Relaxed structures from a DFT study of Ru on Ir's site at the top of the slip by 1/6[11-2] on (111) in Ir (Fm-3m)

They can include metastable forms and reference structures, such as a clean host or a free molecule. Learned potentials proposed many of the starting structures, and made any amorphous part.

A guest at one site (Ir119Ru), relaxed in r2SCAN with the slip held:
120
Lattice="8.1569 -4.7094 0 0 9.4187 0 -0.571 1.2401 22.2693" pbc="T T T"
Ir 5.438 -1.57 1.076
Ir 1.36 0.785 1.076
Ir 4.078 0.785 1.076
Ir 6.797 0.785 1.076
Ir -0.001 3.14 1.077
Ir 2.719 3.139 1.076
Ir 5.439 3.14 1.077
Ir 1.36 5.494 1.076
Ir 4.078 5.494 1.076
Ir 6.797 5.494 1.076
Ir 0 7.849 1.076
Ir 2.719 7.848 1.077
Ir 4.078 -0.784 3.297
Ir 6.798 -0.785 3.296
Ir 0.001 1.57 3.297
Ir 2.719 1.57 3.298
Ir 5.437 1.569 3.297
Ir 1.36 3.924 3.297
Ir 4.078 3.924 3.296
Ir 6.796 3.924 3.294
Ir 0 6.279 3.297
Ir 2.719 6.28 3.296
Ir 5.438 6.279 3.297
Ir 1.36 8.634 3.297
Ir 6.798 -2.355 5.519
Ir 2.719 0.001 5.521
Ir 5.44 -0.001 5.515
Ir 1.36 2.354 5.521
Ir 4.078 2.354 5.521
Ir 6.797 2.355 5.519
Ir 0 4.709 5.519
Ir 2.719 4.712 5.515
Ir 5.438 4.709 5.519
Ir 1.36 7.065 5.519
Ir 4.079 7.064 5.519
Ir -0.003 9.417 5.513
Ir 5.437 -1.569 7.735
Ir 4.071 0.79 7.749
Ir 6.795 0.784 7.736
Ir 0 3.14 7.736
Ir 2.72 3.131 7.749
Ir 5.437 3.139 7.737
Ir 1.36 5.492 7.735
Ir 4.076 5.492 7.736
Ir 6.799 5.494 7.735
Ir 2.719 7.849 7.735
Ir 0 7.85 7.735
Ir 1.37 0.791 7.753
Ir 4.075 -0.776 9.939
Ir 6.799 -0.785 9.938
Ir 0.007 1.571 9.936
Ru 2.71 1.564 9.935
Ir 5.431 1.57 9.938
Ir 1.365 3.917 9.939
Ir 4.075 3.918 9.938
Ir 6.799 3.926 9.939
Ir 0 6.281 9.939
Ir 2.72 6.281 9.938
Ir 5.439 6.278 9.939
Ir 1.364 8.639 9.936
Ir 4.865 -1.899 12.259
Ir 7.585 -1.9 12.26
Ir 0.794 0.459 12.254
Ir 3.51 0.457 12.252
Ir 6.225 0.456 12.26
Ir 2.15 2.811 12.252
Ir 4.863 2.807 12.257
Ir 7.585 2.81 12.261
Ir 0.788 5.163 12.259
Ir 3.508 5.163 12.26
Ir 6.226 5.164 12.261
Ir 2.147 7.519 12.26
Ir 7.587 -3.469 14.463
Ir 3.507 -1.116 14.467
Ir 6.226 -1.114 14.464
Ir 2.149 1.241 14.462
Ir 4.866 1.24 14.464
Ir 7.586 1.24 14.465
Ir 0.787 3.595 14.467
Ir 3.507 3.594 14.464
Ir 6.226 3.595 14.464
Ir 2.148 5.949 14.464
Ir 4.867 5.95 14.465
Ir 0.789 8.305 14.463
Ir 6.226 -2.685 16.681
Ir 2.148 -0.329 16.682
Ir 4.867 -0.33 16.682
Ir 7.586 -0.33 16.682
Ir 0.789 2.025 16.681
Ir 3.507 2.025 16.681
Ir 6.226 2.025 16.682
Ir 2.148 4.38 16.682
Ir 4.867 4.379 16.682
Ir 7.586 4.38 16.682
Ir 0.788 6.735 16.682
Ir 3.507 6.734 16.682
Ir 4.867 -1.9 18.904
Ir 7.586 -1.9 18.905
Ir 0.788 0.455 18.904
Ir 3.507 0.455 18.904
Ir 6.227 0.455 18.904
Ir 2.148 2.81 18.903
Ir 4.867 2.81 18.904
Ir 7.586 2.81 18.905
Ir 0.789 5.165 18.904
Ir 3.507 5.165 18.904
Ir 6.227 5.165 18.904
Ir 2.148 7.519 18.904
Ir 7.586 -3.469 21.124
Ir 3.507 -1.115 21.125
Ir 6.226 -1.115 21.124
Ir 2.148 1.24 21.125
Ir 4.867 1.24 21.125
Ir 7.586 1.24 21.124
Ir 0.789 3.595 21.125
Ir 3.507 3.595 21.125
Ir 6.226 3.595 21.124
Ir 2.148 5.95 21.124
Ir 4.867 5.949 21.124
Ir 0.789 8.304 21.125

A guest at one site (Ir119Ru), relaxed in r2SCAN with the slip held:
120
Lattice="8.1569 -4.7094 0 0 9.4187 0 -0.571 1.2401 22.2693" pbc="T T T"
Ir 5.438 -1.57 1.076
Ir 1.36 0.785 1.077
Ir 4.078 0.785 1.077
Ir 6.797 0.785 1.077
Ir 0 3.139 1.076
Ir 2.719 3.139 1.076
Ir 5.438 3.139 1.076
Ir 1.359 5.495 1.076
Ir 4.078 5.494 1.077
Ir 6.798 5.494 1.076
Ir 0 7.849 1.076
Ir 2.719 7.849 1.076
Ir 4.08 -0.786 3.293
Ir 6.798 -0.785 3.297
Ir 0.001 1.569 3.299
Ir 2.718 1.569 3.299
Ir 5.437 1.569 3.297
Ir 1.359 3.927 3.292
Ir 4.078 3.924 3.297
Ir 6.795 3.923 3.292
Ir 0 6.28 3.297
Ir 2.719 6.28 3.297
Ir 5.439 6.279 3.297
Ir 1.359 8.635 3.299
Ir 6.798 -2.356 5.52
Ir 2.713 0.004 5.527
Ir 5.437 0 5.518
Ir 1.36 2.348 5.527
Ir 4.078 2.354 5.519
Ir 6.798 2.356 5.519
Ir 0.001 4.708 5.519
Ir 2.719 4.709 5.519
Ir 5.439 4.709 5.519
Ir 1.359 7.065 5.52
Ir 4.078 7.065 5.519
Ir 0.005 9.422 5.526
Ir 5.437 -1.57 7.734
Ru 1.363 0.787 7.741
Ir 4.065 0.784 7.734
Ir 6.797 0.785 7.734
Ir 0.005 3.129 7.734
Ir 2.712 3.128 7.734
Ir 5.438 3.14 7.733
Ir 1.359 5.494 7.734
Ir 4.078 5.494 7.734
Ir 6.811 5.494 7.734
Ir 0.007 7.86 7.734
Ir 2.712 7.859 7.734
Ir 4.077 -0.785 9.937
Ir 6.797 -0.785 9.936
Ir 0.003 1.565 9.928
Ir 2.719 1.569 9.931
Ir 5.438 1.57 9.936
Ir 1.359 3.923 9.937
Ir 4.078 3.925 9.936
Ir 6.798 3.925 9.937
Ir 0.001 6.28 9.936
Ir 2.719 6.279 9.936
Ir 5.439 6.28 9.937
Ir 1.357 8.638 9.929
Ir 4.867 -1.9 12.26
Ir 7.586 -1.898 12.262
Ir 0.788 0.455 12.257
Ir 3.507 0.455 12.259
Ir 6.226 0.455 12.26
Ir 2.148 2.81 12.259
Ir 4.867 2.81 12.261
Ir 7.586 2.81 12.26
Ir 0.789 5.164 12.26
Ir 3.507 5.164 12.26
Ir 6.226 5.165 12.26
Ir 2.15 7.518 12.263
Ir 7.586 -3.469 14.464
Ir 3.508 -1.115 14.466
Ir 6.226 -1.115 14.465
Ir 2.147 1.24 14.464
Ir 4.867 1.24 14.465
Ir 7.586 1.24 14.465
Ir 0.789 3.595 14.466
Ir 3.507 3.595 14.465
Ir 6.227 3.595 14.466
Ir 2.148 5.949 14.465
Ir 4.867 5.949 14.465
Ir 0.788 8.305 14.465
Ir 6.226 -2.685 16.683
Ir 2.148 -0.33 16.683
Ir 4.867 -0.33 16.682
Ir 7.586 -0.33 16.683
Ir 0.788 2.025 16.682
Ir 3.507 2.025 16.682
Ir 6.226 2.025 16.683
Ir 2.148 4.38 16.682
Ir 4.867 4.38 16.683
Ir 7.586 4.38 16.683
Ir 0.788 6.735 16.683
Ir 3.507 6.734 16.683
Ir 4.867 -1.899 18.905
Ir 7.586 -1.899 18.905
Ir 0.788 0.456 18.905
Ir 3.507 0.455 18.905
Ir 6.227 0.455 18.905
Ir 2.148 2.81 18.905
Ir 4.867 2.81 18.905
Ir 7.586 2.81 18.905
Ir 0.789 5.164 18.905
Ir 3.507 5.165 18.905
Ir 6.227 5.165 18.905
Ir 2.148 7.519 18.905
Ir 7.586 -3.469 21.125
Ir 3.507 -1.115 21.125
Ir 6.226 -1.114 21.126
Ir 2.148 1.24 21.125
Ir 4.867 1.24 21.125
Ir 7.586 1.24 21.125
Ir 0.789 3.595 21.125
Ir 3.508 3.595 21.126
Ir 6.226 3.595 21.125
Ir 2.148 5.949 21.125
Ir 4.867 5.949 21.125
Ir 0.789 8.304 21.126

A guest at one site (Ir119Ru), relaxed in r2SCAN with the slip held:
120
Lattice="8.1569 -4.7094 0 0 9.4187 0 -0.571 1.2401 22.2693" pbc="T T T"
Ir 5.438 -1.57 1.077
Ir 1.359 0.786 1.079
Ir 4.081 0.784 1.073
Ir 6.798 0.785 1.077
Ir 0.001 3.139 1.079
Ir 2.718 3.139 1.079
Ir 5.437 3.139 1.077
Ir 1.359 5.497 1.073
Ir 4.078 5.494 1.077
Ir 6.795 5.493 1.073
Ir 0 7.85 1.077
Ir 2.719 7.85 1.077
Ir 4.078 -0.784 3.297
Ir 6.799 -0.785 3.297
Ir 0.006 1.573 3.305
Ir 2.713 1.573 3.306
Ir 5.437 1.57 3.297
Ir 1.359 3.918 3.305
Ir 4.077 3.924 3.297
Ir 6.798 3.925 3.297
Ir 0.001 6.278 3.297
Ir 2.718 6.278 3.297
Ir 5.439 6.279 3.297
Ir 1.36 8.635 3.298
Ir 6.809 -2.355 5.517
Ir 2.713 0.01 5.517
Ir 5.438 0 5.517
Ru 1.359 2.355 5.517
Ir 4.067 2.355 5.517
Ir 6.798 2.355 5.517
Ir 0.006 4.699 5.517
Ir 2.713 4.699 5.517
Ir 5.438 4.709 5.517
Ir 1.36 7.064 5.517
Ir 4.078 7.064 5.517
Ir 0.006 9.429 5.517
Ir 5.439 -1.57 7.732
Ir 1.36 0.792 7.724
Ir 4.077 0.786 7.731
Ir 6.798 0.784 7.732
Ir 0.006 3.136 7.723
Ir 2.712 3.136 7.723
Ir 5.437 3.139 7.732
Ir 1.359 5.493 7.731
Ir 4.078 5.493 7.732
Ir 6.799 5.495 7.731
Ir 0.001 7.85 7.732
Ir 2.718 7.851 7.732
Ir 4.078 -0.784 9.937
Ir 6.796 -0.784 9.942
Ir 0 1.57 9.935
Ir 2.718 1.571 9.935
Ir 5.437 1.57 9.937
Ir 1.36 3.924 9.934
Ir 4.08 3.925 9.941
Ir 6.798 3.925 9.937
Ir 0 6.278 9.937
Ir 2.719 6.278 9.937
Ir 5.438 6.28 9.937
Ir 1.36 8.632 9.942
Ir 4.867 -1.9 12.261
Ir 7.586 -1.899 12.26
Ir 0.789 0.456 12.26
Ir 3.507 0.455 12.261
Ir 6.226 0.455 12.261
Ir 2.148 2.81 12.259
Ir 4.867 2.81 12.262
Ir 7.586 2.81 12.261
Ir 0.789 5.165 12.26
Ir 3.507 5.165 12.262
Ir 6.227 5.165 12.261
Ir 2.148 7.519 12.261
Ir 7.586 -3.469 14.466
Ir 3.507 -1.115 14.466
Ir 6.226 -1.115 14.466
Ir 2.148 1.24 14.466
Ir 4.867 1.24 14.466
Ir 7.586 1.24 14.466
Ir 0.789 3.595 14.465
Ir 3.507 3.595 14.466
Ir 6.226 3.595 14.466
Ir 2.148 5.949 14.466
Ir 4.867 5.949 14.466
Ir 0.788 8.304 14.466
Ir 6.227 -2.684 16.683
Ir 2.148 -0.33 16.683
Ir 4.867 -0.33 16.683
Ir 7.586 -0.33 16.683
Ir 0.789 2.025 16.683
Ir 3.507 2.025 16.683
Ir 6.226 2.025 16.683
Ir 2.148 4.379 16.683
Ir 4.867 4.38 16.683
Ir 7.586 4.38 16.683
Ir 0.789 6.734 16.683
Ir 3.507 6.734 16.683
Ir 4.867 -1.9 18.905
Ir 7.586 -1.899 18.906
Ir 0.789 0.455 18.906
Ir 3.508 0.455 18.905
Ir 6.226 0.456 18.906
Ir 2.148 2.81 18.906
Ir 4.867 2.81 18.905
Ir 7.586 2.81 18.905
Ir 0.788 5.165 18.906
Ir 3.508 5.165 18.906
Ir 6.226 5.165 18.905
Ir 2.148 7.519 18.905
Ir 7.586 -3.469 21.126
Ir 3.507 -1.115 21.126
Ir 6.227 -1.115 21.125
Ir 2.148 1.24 21.126
Ir 4.867 1.24 21.125
Ir 7.586 1.24 21.125
Ir 0.789 3.595 21.127
Ir 3.507 3.595 21.126
Ir 6.226 3.595 21.126
Ir 2.148 5.949 21.125
Ir 4.867 5.949 21.125
Ir 0.789 8.305 21.125

A guest at one site (Ir119Ru), relaxed in r2SCAN with the slip held:
120
Lattice="8.1569 -4.7094 0 0 9.4187 0 -0.571 1.2401 22.2693" pbc="T T T"
Ir 5.437 -1.569 1.077
Ir 1.365 0.788 1.086
Ir 4.073 0.788 1.086
Ir 6.796 0.785 1.077
Ir 0.001 3.139 1.078
Ir 2.719 3.133 1.086
Ir 5.437 3.139 1.078
Ir 1.36 5.493 1.077
Ir 4.078 5.493 1.077
Ir 6.799 5.494 1.077
Ir 0.001 7.85 1.077
Ir 2.719 7.85 1.078
Ir 4.072 -0.774 3.295
Ir 6.798 -0.785 3.295
Ir 0.012 1.57 3.295
Ru 2.718 1.569 3.295
Ir 5.426 1.57 3.295
Ir 1.366 3.914 3.295
Ir 4.073 3.914 3.295
Ir 6.797 3.925 3.295
Ir 0 6.279 3.295
Ir 2.719 6.279 3.295
Ir 5.438 6.279 3.295
Ir 1.366 8.644 3.295
Ir 6.799 -2.355 5.515
Ir 2.719 0.007 5.507
Ir 5.437 0.001 5.515
Ir 1.365 2.352 5.506
Ir 4.073 2.351 5.507
Ir 6.796 2.354 5.515
Ir 0.001 4.708 5.515
Ir 2.719 4.708 5.515
Ir 5.437 4.708 5.515
Ir 1.36 7.065 5.515
Ir 4.078 7.065 5.515
Ir 0.001 9.419 5.515
Ir 5.437 -1.569 7.732
Ir 1.36 0.785 7.73
Ir 4.077 0.785 7.73
Ir 6.797 0.785 7.732
Ir -0.002 3.14 7.736
Ir 2.719 3.138 7.73
Ir 5.44 3.141 7.736
Ir 1.36 5.494 7.732
Ir 4.078 5.494 7.732
Ir 6.798 5.495 7.732
Ir 0.001 7.849 7.732
Ir 2.719 7.847 7.736
Ir 4.079 -0.785 9.938
Ir 6.798 -0.784 9.938
Ir 0 1.569 9.938
Ir 2.719 1.57 9.936
Ir 5.438 1.57 9.938
Ir 1.36 3.924 9.938
Ir 4.078 3.924 9.938
Ir 6.797 3.924 9.938
Ir 0 6.279 9.937
Ir 2.72 6.279 9.938
Ir 5.438 6.279 9.937
Ir 1.359 8.634 9.938
Ir 4.867 -1.9 12.261
Ir 7.586 -1.9 12.262
Ir 0.789 0.455 12.261
Ir 3.507 0.455 12.261
Ir 6.226 0.455 12.261
Ir 2.148 2.81 12.26
Ir 4.867 2.81 12.261
Ir 7.586 2.81 12.261
Ir 0.789 5.165 12.261
Ir 3.507 5.165 12.261
Ir 6.227 5.165 12.261
Ir 2.148 7.52 12.262
Ir 7.586 -3.469 14.467
Ir 3.507 -1.114 14.467
Ir 6.226 -1.115 14.467
Ir 2.148 1.24 14.467
Ir 4.867 1.24 14.466
Ir 7.586 1.24 14.466
Ir 0.789 3.595 14.467
Ir 3.507 3.595 14.467
Ir 6.226 3.595 14.466
Ir 2.148 5.949 14.466
Ir 4.867 5.949 14.466
Ir 0.789 8.304 14.467
Ir 6.226 -2.684 16.683
Ir 2.148 -0.33 16.684
Ir 4.867 -0.33 16.683
Ir 7.585 -0.329 16.684
Ir 0.789 2.025 16.684
Ir 3.507 2.025 16.684
Ir 6.226 2.025 16.683
Ir 2.148 4.38 16.684
Ir 4.867 4.38 16.684
Ir 7.586 4.38 16.683
Ir 0.788 6.734 16.683
Ir 3.508 6.734 16.683
Ir 4.867 -1.899 18.906
Ir 7.586 -1.9 18.906
Ir 0.789 0.455 18.906
Ir 3.507 0.456 18.906
Ir 6.227 0.455 18.905
Ir 2.148 2.81 18.907
Ir 4.867 2.81 18.906
Ir 7.586 2.81 18.906
Ir 0.789 5.165 18.906
Ir 3.507 5.164 18.906
Ir 6.226 5.164 18.905
Ir 2.148 7.52 18.905
Ir 7.584 -3.47 21.122
Ir 3.507 -1.114 21.126
Ir 6.227 -1.115 21.126
Ir 2.148 1.241 21.128
Ir 4.869 1.239 21.122
Ir 7.586 1.24 21.126
Ir 0.789 3.594 21.128
Ir 3.507 3.594 21.128
Ir 6.226 3.594 21.126
Ir 4.866 5.949 21.126
Ir 2.148 5.952 21.122
Ir 0.789 8.305 21.126

A guest at one site (Ir119Ru), relaxed in r2SCAN with the slip held:
120
Lattice="8.1569 -4.7094 0 0 9.4187 0 -0.571 1.2401 22.2693" pbc="T T T"
Ir 5.438 -1.57 1.075
Ru 1.36 0.785 1.076
Ir 4.067 0.785 1.076
Ir 6.797 0.785 1.075
Ir 0.006 3.129 1.075
Ir 2.713 3.129 1.076
Ir 5.438 3.14 1.076
Ir 1.359 5.494 1.075
Ir 4.078 5.494 1.076
Ir 6.809 5.494 1.075
Ir 0.006 7.859 1.075
Ir 2.713 7.859 1.076
Ir 4.078 -0.784 3.293
Ir 6.798 -0.786 3.293
Ir 0.006 1.566 3.285
Ir 2.713 1.567 3.285
Ir 5.437 1.57 3.294
Ir 1.359 3.923 3.293
Ir 4.078 3.923 3.293
Ir 6.798 3.925 3.293
Ir 0.001 6.28 3.293
Ir 2.718 6.28 3.293
Ir 5.439 6.279 3.294
Ir 1.359 8.64 3.285
Ir 6.795 -2.353 5.519
Ir 2.718 0 5.514
Ir 5.437 0 5.515
Ir 1.359 2.354 5.513
Ir 4.08 2.356 5.52
Ir 6.798 2.355 5.515
Ir 0 4.709 5.515
Ir 2.719 4.709 5.515
Ir 5.439 4.71 5.515
Ir 1.36 7.062 5.519
Ir 4.078 7.064 5.515
Ir 0.001 9.419 5.513
Ir 5.437 -1.57 7.733
Ir 1.359 0.785 7.732
Ir 4.078 0.785 7.733
Ir 6.797 0.785 7.733
Ir 0 3.139 7.733
Ir 2.719 3.139 7.733
Ir 5.439 3.14 7.733
Ir 1.359 5.494 7.733
Ir 4.078 5.494 7.733
Ir 6.798 5.494 7.732
Ir 0 7.849 7.733
Ir 2.719 7.849 7.733
Ir 4.079 -0.785 9.938
Ir 6.797 -0.785 9.938
Ir 0 1.57 9.937
Ir 2.719 1.57 9.938
Ir 5.438 1.57 9.938
Ir 1.359 3.925 9.937
Ir 4.078 3.924 9.938
Ir 6.797 3.925 9.937
Ir 0 6.279 9.938
Ir 2.719 6.279 9.938
Ir 5.438 6.279 9.938
Ir 1.359 8.634 9.938
Ir 4.867 -1.9 12.262
Ir 7.586 -1.899 12.262
Ir 0.789 0.456 12.262
Ir 3.507 0.455 12.261
Ir 6.226 0.455 12.262
Ir 2.148 2.81 12.262
Ir 4.867 2.81 12.262
Ir 7.586 2.81 12.262
Ir 0.789 5.165 12.262
Ir 3.507 5.164 12.262
Ir 6.226 5.165 12.261
Ir 2.148 7.519 12.262
Ir 7.586 -3.469 14.467
Ir 3.507 -1.114 14.467
Ir 6.226 -1.114 14.467
Ir 2.148 1.24 14.467
Ir 4.867 1.24 14.467
Ir 7.586 1.24 14.467
Ir 0.789 3.595 14.467
Ir 3.508 3.595 14.468
Ir 6.226 3.595 14.467
Ir 2.148 5.949 14.467
Ir 4.867 5.95 14.467
Ir 0.788 8.304 14.467
Ir 6.227 -2.684 16.684
Ir 2.148 -0.329 16.684
Ir 4.867 -0.33 16.683
Ir 7.586 -0.33 16.684
Ir 0.789 2.025 16.685
Ir 3.507 2.025 16.684
Ir 6.226 2.025 16.684
Ir 2.148 4.38 16.684
Ir 4.867 4.379 16.683
Ir 7.586 4.38 16.684
Ir 0.789 6.735 16.684
Ir 3.507 6.734 16.684
Ir 4.868 -1.9 18.907
Ir 7.587 -1.9 18.908
Ir 0.788 0.456 18.909
Ir 3.51 0.454 18.903
Ir 6.227 0.455 18.907
Ir 2.147 2.81 18.909
Ir 4.866 2.81 18.907
Ir 7.586 2.811 18.907
Ir 0.789 5.167 18.903
Ir 3.507 5.164 18.907
Ir 6.224 5.163 18.902
Ir 2.148 7.52 18.907
Ir 7.592 -3.466 21.135
Ir 3.507 -1.113 21.126
Ir 6.227 -1.115 21.127
Ir 2.142 1.243 21.135
Ir 4.866 1.24 21.126
Ir 7.587 1.239 21.126
Ir 0.788 3.588 21.135
Ir 3.506 3.594 21.127
Ir 6.227 3.596 21.126
Ir 2.147 5.948 21.127
Ir 4.868 5.95 21.126
Ir 0.789 8.305 21.127
